Relaxed structures from a DFT study of one Y atom on free-standing graphene with a Stone-Wales defect

They can include metastable forms and reference structures, such as a clean host or a free molecule. Learned potentials proposed many of the starting structures, and made any amorphous part.

A slab (C72Y, net moment 1 μB), relaxed in r2SCAN+rVV10:
73
Lattice="14.7285 0 0 -7.3642 12.7552 0 0 0 14" pbc="T T F"
C 6.619 10.067 5.903
C 5.399 10.772 5.903
C 7.072 12.261 5.949
C 7.718 10.945 5.96
C 5.609 12.162 5.959
C 6.686 8.698 6.09
C 4.18 10.145 6.09
C 11.783 0.267 6.231
C 5.461 8.039 6.249
C 7.948 8.083 6.222
C 4.221 8.755 6.249
C -5.67 10.343 6.232
C 3.016 10.93 6.222
C 9.129 8.889 6.264
C 3.124 12.356 6.264
C 9.249 0.321 6.425
C 7.984 6.68 6.393
C -4.356 8.176 6.425
C 1.783 10.26 6.393
C 9.277 1.732 6.503
C 11.801 1.692 6.457
C 10.54 2.413 6.508
C 9.256 4.562 6.547
C 6.76 5.98 6.52
C 9.224 5.983 6.477
C 5.51 6.669 6.506
C 10.421 6.732 6.495
C 3.01 8.112 6.506
C 1.788 8.85 6.52
C -3.149 8.906 6.503
C -3.19 10.34 6.509
C -0.687 10.303 6.547
C 0.559 10.985 6.477
C -4.445 11.072 6.457
C 0.61 12.397 6.495
C 6.739 0.355 6.627
C 8.034 2.448 6.614
C 10.5 3.847 6.569
C 8.024 3.863 6.612
C -3.072 6.019 6.627
C -1.907 8.188 6.615
C -0.677 8.886 6.612
C -1.928 11.023 6.569
C 0.299 0.53 6.691
C 6.787 1.766 6.703
C 13.038 2.417 6.698
C 6.789 4.576 6.674
C 11.707 4.578 6.654
C -1.874 6.766 6.704
C 0.558 8.172 6.674
C -1.899 12.433 6.654
C -4.436 12.505 6.699
C 4.222 0.399 6.797
C -1.775 3.862 6.797
C 4.294 6.017 6.759
C 3.054 6.733 6.759
C 1.748 0.594 6.893
C -0.369 1.817 6.893
C 5.567 2.483 6.876
C 5.562 3.897 6.863
C -0.643 6.068 6.876
C 0.584 6.772 6.863
C 4.325 1.808 6.988
C 4.336 4.632 6.967
C -0.607 4.656 6.988
C 1.834 6.077 6.967
C 1.931 1.938 7.218
C 0.703 2.647 7.219
C 3.155 2.573 7.206
C 0.641 4.024 7.206
C 3.119 3.978 7.184
C 1.876 4.696 7.184
Y 6.651 11.531 8.097

A slab (C72Y, net moment 1 μB), relaxed in r2SCAN+rVV10:
73
Lattice="14.7285 0 0 -7.3642 12.7552 0 0 0 14" pbc="T T F"
C 0.334 0.629 5.921
C 6.995 12.167 5.89
C 11.747 0.274 6.35
C 11.758 1.717 6.326
C 7.691 10.943 6.324
C -4.435 11.067 6.327
C 5.588 12.157 6.323
C 1.733 0.626 6.377
C -0.368 1.839 6.377
C 10.503 2.44 6.45
C 13.002 2.447 6.38
C -5.68 10.336 6.351
C -4.426 12.509 6.38
C 9.247 1.754 6.527
C 10.469 3.87 6.532
C -3.148 8.911 6.528
C 9.116 8.906 6.547
C -3.182 10.342 6.451
C -1.927 11.027 6.532
C 3.111 12.372 6.546
C 9.228 0.341 6.551
C 4.209 0.409 6.582
C 6.723 0.37 6.621
C -1.794 3.875 6.582
C 11.683 4.594 6.568
C -3.084 6.032 6.622
C 10.405 6.749 6.612
C -4.362 8.187 6.552
C -1.907 12.44 6.568
C 0.598 12.411 6.612
C 6.764 1.783 6.704
C 8.007 2.47 6.657
C 7.998 3.885 6.744
C 9.228 4.585 6.652
C 9.202 6.006 6.689
C -1.882 6.774 6.705
C -1.908 8.195 6.658
C -0.678 8.895 6.745
C -0.687 10.31 6.653
C 0.556 10.998 6.689
C 4.299 1.816 6.834
C -0.621 4.656 6.834
C 7.972 6.711 6.834
C 7.94 8.123 6.785
C 6.635 10.139 6.793
C 1.782 10.285 6.833
C 5.42 10.84 6.793
C 3.021 10.963 6.784
C 1.898 1.935 6.874
C 5.538 2.494 6.865
C 0.683 2.636 6.874
C 6.77 4.594 6.937
C -0.653 6.069 6.866
C 0.55 8.186 6.937
C 3.119 2.562 7.04
C 5.538 3.903 7.023
C 0.616 4.007 7.04
C 6.753 6.008 7.001
C 0.567 6.773 7.024
C 6.702 8.771 6.97
C 1.783 8.877 7.001
C 4.201 10.214 6.97
C 5.479 8.105 7.146
C 4.236 8.822 7.146
C 3.084 3.956 7.205
C 4.312 4.628 7.183
C 1.841 4.674 7.205
C 4.282 6.032 7.224
C 1.808 6.073 7.183
C 3.039 6.749 7.224
C 5.512 6.707 7.153
C 3.008 8.152 7.153
Y 7.318 12.733 8.11

A slab (C72Y, net moment 1 μB), relaxed in r2SCAN+rVV10:
73
Lattice="14.7285 0 0 -7.3642 12.7552 0 0 0 14" pbc="T T F"
C 1.85 0.349 5.934
C 14.104 0.349 5.937
C -0.625 1.778 5.934
C 1.85 1.778 5.937
C 0.612 2.492 5.937
C -6.752 12.39 5.937
C 4.301 0.352 5.961
C 6.752 0.356 5.971
C 9.201 0.356 5.97
C 11.652 0.351 5.961
C 4.301 1.776 5.961
C 6.752 1.772 5.971
C 9.201 1.771 5.971
C 11.652 1.776 5.962
C 3.08 2.488 5.961
C 5.525 2.483 5.967
C 7.977 2.481 5.973
C 10.429 2.483 5.968
C 12.874 2.488 5.961
C -1.849 3.903 5.962
C 0.613 3.913 5.961
C 3.074 3.902 5.961
C 5.524 3.9 5.97
C 7.977 3.899 5.974
C 10.429 3.9 5.972
C -0.615 4.614 5.961
C 1.84 4.614 5.961
C 4.298 4.608 5.967
C 6.751 4.608 5.973
C 9.202 4.608 5.974
C 11.656 4.608 5.969
C -3.07 6.027 5.972
C -0.614 6.027 5.968
C 1.839 6.027 5.967
C 4.295 6.027 5.97
C 6.75 6.023 5.974
C 9.203 6.024 5.975
C -1.844 6.735 5.971
C 0.613 6.735 5.97
C 3.069 6.735 5.97
C 5.522 6.733 5.972
C 7.977 6.73 5.974
C 10.432 6.733 5.973
C -4.295 8.148 5.971
C -1.843 8.15 5.973
C 3.067 8.15 5.971
C 5.52 8.148 5.97
C 7.977 8.147 5.97
C 0.613 8.152 5.973
C -3.069 8.856 5.971
C -0.614 8.859 5.974
C 1.839 8.859 5.973
C 4.294 8.856 5.97
C 6.75 8.855 5.967
C 9.203 8.855 5.968
C -5.524 10.268 5.961
C -3.067 10.275 5.968
C -0.613 10.275 5.974
C 1.838 10.275 5.973
C 4.291 10.275 5.966
C 6.749 10.268 5.96
C -4.291 10.98 5.961
C -1.84 10.983 5.971
C 0.613 10.983 5.974
C 3.065 10.983 5.97
C 5.515 10.98 5.96
C 7.977 10.969 5.96
C -4.285 12.394 5.96
C -1.84 12.4 5.968
C 0.612 12.402 5.972
C 3.065 12.399 5.967
C 5.509 12.394 5.961
Y 0.612 1.064 8.066

A slab (C72Y), relaxed in r2SCAN+rVV10:
73
Lattice="14.7285 0 0 -7.3642 12.7552 0 0 0 14" pbc="T T F"
Y 3.066 1.063 5.92
C 6.756 0.35 8.03
C 9.207 0.355 8.018
C 11.657 0.356 8.017
C 14.108 0.353 8.029
C -0.621 1.776 8.031
C 6.756 1.773 8.029
C 9.206 1.771 8.017
C 11.656 1.772 8.018
C 0.598 2.489 8.031
C 5.533 2.486 8.038
C 7.978 2.481 8.02
C 10.431 2.481 8.016
C 12.882 2.483 8.023
C -1.845 3.9 8.02
C 0.606 3.901 8.031
C 3.067 3.911 8.038
C 5.527 3.903 8.035
C 7.978 3.899 8.019
C 10.431 3.899 8.015
C -0.619 4.608 8.023
C 1.838 4.612 8.03
C 4.297 4.613 8.035
C 6.752 4.608 8.023
C 9.204 4.607 8.015
C 11.656 4.608 8.016
C -3.071 6.024 8.016
C -0.616 6.026 8.02
C 1.84 6.025 8.022
C 4.295 6.027 8.024
C 6.75 6.026 8.019
C 9.204 6.024 8.015
C -1.843 6.733 8.017
C 0.611 6.733 8.019
C 3.068 6.734 8.02
C 5.524 6.734 8.019
C 7.976 6.732 8.017
C 10.431 6.732 8.016
C -4.297 8.148 8.02
C -1.84 8.148 8.018
C 0.614 8.149 8.017
C 5.523 8.149 8.017
C 7.975 8.148 8.019
C 3.068 8.15 8.015
C -3.07 8.856 8.022
C -0.614 8.855 8.019
C 1.842 8.858 8.015
C 4.295 8.858 8.015
C 6.749 8.855 8.019
C 9.204 8.855 8.024
C -5.526 10.268 8.035
C -3.068 10.269 8.029
C -0.61 10.274 8.022
C 1.844 10.274 8.015
C 4.295 10.275 8.014
C 6.748 10.274 8.023
C -4.296 10.971 8.038
C -1.835 10.98 8.03
C 0.616 10.982 8.019
C 3.068 10.983 8.014
C 5.521 10.983 8.018
C 7.972 10.978 8.034
C -6.762 12.396 8.038
C -1.828 12.393 8.03
C 0.617 12.398 8.022
C 3.068 12.401 8.015
C 5.521 12.4 8.02
C 1.832 0.346 8.08
C 4.304 0.35 8.051
C 1.831 1.777 8.052
C 4.303 1.78 8.08
C 3.071 2.491 8.076
C -4.3 12.39 8.076

A slab (C72Y, net moment 1 μB), relaxed in r2SCAN+rVV10:
73
Lattice="14.7285 0 0 -7.3642 12.7552 0 0 0 14" pbc="T T F"
Y 0.614 1.063 5.933
C 6.752 0.355 8.05
C 9.201 0.355 8.048
C 11.652 0.351 8.048
C 6.752 1.771 8.049
C 9.202 1.771 8.047
C 11.652 1.775 8.047
C 3.08 2.488 8.047
C 5.525 2.483 8.05
C 7.977 2.48 8.048
C 10.429 2.482 8.047
C 12.874 2.488 8.044
C -1.848 3.902 8.05
C 0.613 3.913 8.047
C 5.524 3.899 8.05
C 7.977 3.899 8.048
C 10.429 3.899 8.047
C 6.751 4.607 8.049
C 9.203 4.607 8.048
C 11.656 4.608 8.049
C 3.065 10.983 8.05
C 7.977 10.969 8.047
C -4.284 12.394 8.047
C 0.613 12.402 8.05
C 3.065 12.399 8.048
C 5.509 12.394 8.045
C 1.85 0.349 8.067
C 14.104 0.349 8.062
C 4.302 0.351 8.051
C -0.625 1.778 8.065
C 1.85 1.777 8.063
C 4.302 1.775 8.051
C 0.612 2.492 8.063
C 3.074 3.902 8.052
C -0.615 4.614 8.052
C 1.84 4.614 8.052
C 4.298 4.608 8.051
C -3.07 6.026 8.052
C -0.614 6.027 8.053
C 1.839 6.027 8.053
C 4.296 6.026 8.052
C 6.751 6.023 8.051
C 9.203 6.023 8.05
C -1.844 6.734 8.054
C 0.613 6.735 8.054
C 3.07 6.734 8.053
C 5.522 6.732 8.052
C 7.977 6.73 8.051
C 10.432 6.732 8.052
C -4.295 8.147 8.053
C -1.842 8.149 8.054
C 3.068 8.149 8.053
C 5.52 8.147 8.052
C 7.977 8.147 8.051
C 0.613 8.152 8.054
C -3.069 8.855 8.054
C -0.614 8.859 8.054
C 1.839 8.859 8.053
C 4.294 8.855 8.052
C 6.75 8.855 8.051
C 9.204 8.855 8.052
C -5.524 10.268 8.053
C -3.067 10.274 8.053
C -0.613 10.274 8.053
C 1.838 10.274 8.051
C 4.292 10.274 8.051
C 6.749 10.268 8.051
C -4.291 10.98 8.052
C -1.84 10.983 8.052
C 0.613 10.983 8.052
C 5.516 10.98 8.05
C -6.752 12.39 8.063
C -1.84 12.399 8.051

A slab (C72Y), relaxed in r2SCAN+rVV10:
73
Lattice="14.7285 0 0 -7.3642 12.7552 0 0 0 14" pbc="T T F"
Y -5.524 11.691 5.918
C 4.307 0.361 8.032
C 6.751 0.356 8.015
C 9.204 0.355 8.008
C 11.656 0.358 8.015
C 14.1 0.363 8.026
C -0.622 1.775 8.023
C 1.84 1.784 8.032
C 4.3 1.777 8.028
C 6.751 1.773 8.012
C 9.203 1.773 8.006
C 11.656 1.773 8.011
C 0.611 2.487 8.021
C 3.07 2.487 8.026
C 5.525 2.483 8.015
C 7.977 2.482 8.006
C 10.429 2.483 8.006
C 12.882 2.483 8.013
C -1.843 3.9 8.008
C 0.613 3.899 8.009
C 3.068 3.9 8.012
C 5.522 3.9 8.01
C 7.976 3.898 8.006
C 10.43 3.898 8.005
C -0.617 4.608 8.006
C 1.841 4.608 8.007
C 4.297 4.608 8.008
C 6.749 4.607 8.008
C 9.204 4.606 8.007
C 11.658 4.607 8.006
C -3.067 6.022 8.009
C -0.614 6.023 8.004
C 1.841 6.023 8.003
C 4.295 6.023 8.006
C 6.747 6.022 8.011
C 9.204 6.022 8.012
C -1.841 6.73 8.009
C 0.614 6.732 8.003
C 3.068 6.732 8.004
C 5.522 6.73 8.011
C 7.976 6.73 8.017
C 10.432 6.731 8.014
C -4.295 8.143 8.026
C -1.838 8.147 8.015
C 0.616 8.147 8.005
C 3.067 8.148 8.006
C 5.519 8.147 8.018
C 7.974 8.143 8.031
C 9.205 8.846 8.037
C -3.062 8.855 8.026
C -0.612 8.857 8.011
C 1.841 8.857 8.005
C 4.294 8.857 8.013
C 6.744 8.853 8.032
C -3.055 10.267 8.028
C -0.611 10.272 8.016
C 1.841 10.275 8.008
C 4.293 10.274 8.016
C 6.738 10.269 8.035
C -1.835 10.98 8.025
C 0.616 10.985 8.011
C 3.065 10.985 8.011
C 5.516 10.982 8.025
C -6.76 12.407 8.05
C -1.836 12.403 8.024
C 0.615 12.4 8.011
C 3.065 12.401 8.011
C 5.515 12.405 8.025
C 1.843 0.366 8.079
C -5.527 10.264 8.082
C -4.289 10.978 8.051
C 7.97 10.976 8.072
C -4.29 12.409 8.07

A slab (C72Y, net moment 1 μB), relaxed in r2SCAN+rVV10:
73
Lattice="14.7285 0 0 -7.3642 12.7552 0 0 0 14" pbc="T T F"
Y -6.523 11.701 5.818
C 3.17 2.591 6.847
C 0.657 4.044 6.835
C 3.136 3.996 6.837
C 1.891 4.714 6.834
C 1.948 1.974 6.886
C 0.725 2.671 6.874
C 4.344 1.818 7.073
C 4.353 4.644 7.066
C -0.595 4.667 7.058
C 1.845 6.093 7.058
C 5.583 2.49 7.169
C 5.577 3.905 7.18
C -0.634 6.077 7.159
C 0.594 6.781 7.168
C 4.246 0.413 7.273
C 1.761 0.65 7.33
C -0.336 1.847 7.262
C 6.803 1.769 7.342
C -1.763 3.87 7.262
C 4.306 6.026 7.298
C 3.064 6.742 7.293
C -1.867 6.771 7.336
C 6.754 0.361 7.418
C 8.052 2.448 7.433
C 13.053 2.423 7.386
C 8.04 3.863 7.447
C 6.801 4.579 7.388
C 11.72 4.58 7.399
C -3.061 6.022 7.423
C -1.903 8.194 7.424
C 0.567 8.179 7.37
C -0.671 8.892 7.428
C -1.886 12.442 7.397
C -4.416 12.516 7.42
C 9.293 1.73 7.54
C 10.558 2.412 7.543
C 10.515 3.845 7.491
C 9.269 4.56 7.518
C -3.143 8.909 7.539
C 1.794 8.852 7.542
C -3.178 10.342 7.536
C -0.679 10.306 7.498
C -1.921 11.027 7.479
C 0.623 12.399 7.549
C 9.262 0.319 7.616
C 0.346 0.615 7.6
C 11.821 1.688 7.59
C 6.77 5.978 7.565
C 9.234 5.981 7.596
C 5.517 6.67 7.585
C 10.429 6.732 7.566
C 3.016 8.112 7.573
C -4.352 8.172 7.632
C 0.57 10.987 7.57
C -4.436 11.082 7.617
C 7.995 6.675 7.698
C 1.789 10.261 7.664
C 11.801 0.249 7.786
C 9.131 8.872 7.801
C -5.675 10.338 7.835
C 3.024 10.929 7.832
C 3.134 12.349 7.769
C 5.463 8.035 7.866
C 7.957 8.077 7.874
C 4.223 8.749 7.86
C 6.688 8.699 8.029
C 4.183 10.141 8.003
C 5.599 12.135 7.982
C 7.054 12.221 7.978
C 7.711 10.936 8.098
C 6.614 10.058 8.182
C 5.397 10.765 8.151

A slab (C72Y, net moment 1 μB), relaxed in r2SCAN+rVV10:
73
Lattice="14.7285 0 0 -7.3642 12.7552 0 0 0 14" pbc="T T F"
Y -3.28 11.56 5.566
C 1.946 1.964 7.101
C 3.166 2.602 7.139
C 0.72 2.672 7.101
C 0.659 4.045 7.138
C 3.133 4.003 7.187
C 1.891 4.719 7.186
C 4.338 1.834 7.343
C -0.594 4.665 7.346
C 1.745 0.616 7.398
C -0.353 1.833 7.399
C 4.348 4.649 7.426
C 1.846 6.091 7.431
C 4.229 0.418 7.522
C 5.577 2.498 7.467
C -1.767 3.867 7.501
C 5.571 3.911 7.511
C -0.631 6.074 7.476
C 0.595 6.778 7.521
C 0.314 0.555 7.595
C 6.801 1.773 7.621
C 13.049 2.413 7.57
C 11.717 4.576 7.649
C -1.868 6.766 7.63
C -4.451 12.513 7.617
C 6.757 0.366 7.691
C 8.049 2.451 7.705
C 10.511 3.844 7.734
C 8.036 3.867 7.731
C 6.798 4.583 7.708
C -3.064 6.018 7.692
C 4.302 6.028 7.674
C 3.063 6.742 7.677
C -1.903 8.186 7.718
C 0.568 8.178 7.717
C -0.668 8.888 7.743
C -1.884 12.443 7.675
C 9.29 1.732 7.794
C 11.815 1.683 7.79
C 10.554 2.411 7.773
C 9.267 4.561 7.786
C 10.429 6.729 7.832
C -3.146 8.893 7.8
C -3.19 10.336 7.793
C -0.674 10.302 7.796
C -1.914 11.027 7.772
C -4.464 11.076 7.836
C 0.623 12.402 7.833
C 9.261 0.322 7.883
C 6.768 5.981 7.894
C 9.231 5.983 7.87
C 5.515 6.674 7.946
C 3.018 8.115 7.949
C -4.352 8.169 7.889
C 1.794 8.853 7.899
C 0.573 10.989 7.876
C 11.802 0.25 8.011
C 7.994 6.679 7.991
C 9.126 8.883 8.041
C -5.697 10.338 8.022
C 1.79 10.264 7.994
C 3.133 12.352 8.039
C 7.955 8.086 8.147
C 3.027 10.937 8.147
C 7.046 12.211 8.052
C 5.465 8.04 8.223
C 4.226 8.755 8.223
C 7.71 10.926 8.21
C 5.601 12.145 8.203
C 6.694 8.709 8.337
C 4.19 10.155 8.336
C 6.631 10.075 8.434
C 5.404 10.785 8.434

A slab (C72Y), relaxed in r2SCAN+rVV10:
73
Lattice="14.7285 0 0 -7.3642 12.7552 0 0 0 14" pbc="T T F"
C 14.13 0.389 5.919
C 6.76 10.287 5.919
C 5.528 10.999 5.928
C 7.999 11.002 5.949
C -6.731 12.433 5.929
C 5.527 12.43 5.949
C 1.865 0.384 5.965
C 4.309 0.379 5.981
C 6.762 0.379 5.985
C 9.214 0.381 5.979
C 11.658 0.386 5.97
C -0.602 1.807 5.962
C 1.858 1.8 5.967
C 4.309 1.796 5.982
C 6.762 1.796 5.987
C 9.214 1.797 5.982
C 11.665 1.799 5.97
C 0.629 2.511 5.967
C 3.083 2.506 5.978
C 5.536 2.505 5.986
C 7.987 2.506 5.986
C 10.44 2.506 5.978
C 12.898 2.51 5.971
C -1.829 3.922 5.98
C 0.627 3.924 5.978
C 3.081 3.924 5.982
C 5.535 3.921 5.986
C 7.989 3.921 5.986
C 10.444 3.924 5.982
C -0.601 4.631 5.982
C 1.856 4.631 5.982
C 4.308 4.63 5.984
C 6.762 4.63 5.986
C 9.217 4.631 5.985
C 11.67 4.631 5.983
C -3.055 6.046 5.985
C -0.601 6.047 5.986
C 1.854 6.046 5.984
C 4.306 6.045 5.982
C 6.762 6.046 5.982
C 9.22 6.045 5.983
C -1.827 6.755 5.986
C 0.626 6.755 5.986
C 3.081 6.753 5.982
C 5.535 6.753 5.978
C 7.99 6.754 5.98
C 10.446 6.753 5.982
C -4.279 8.171 5.978
C -1.826 8.171 5.986
C 0.626 8.171 5.986
C 3.078 8.171 5.978
C 5.533 8.166 5.966
C 7.992 8.167 5.971
C -3.053 8.88 5.982
C -0.6 8.88 5.987
C 1.852 8.88 5.982
C 4.303 8.876 5.966
C 6.763 8.87 5.961
C 9.225 8.878 5.97
C -5.497 10.29 5.97
C -3.053 10.296 5.979
C -0.601 10.298 5.985
C 1.852 10.297 5.98
C 4.297 10.292 5.965
C -4.277 11.003 5.972
C -1.826 11.008 5.983
C 0.624 11.008 5.984
C 3.075 11.006 5.973
C -4.278 12.426 5.973
C -1.827 12.423 5.984
C 0.623 12.424 5.983
C 3.074 12.429 5.972
Y 6.763 11.715 8.081
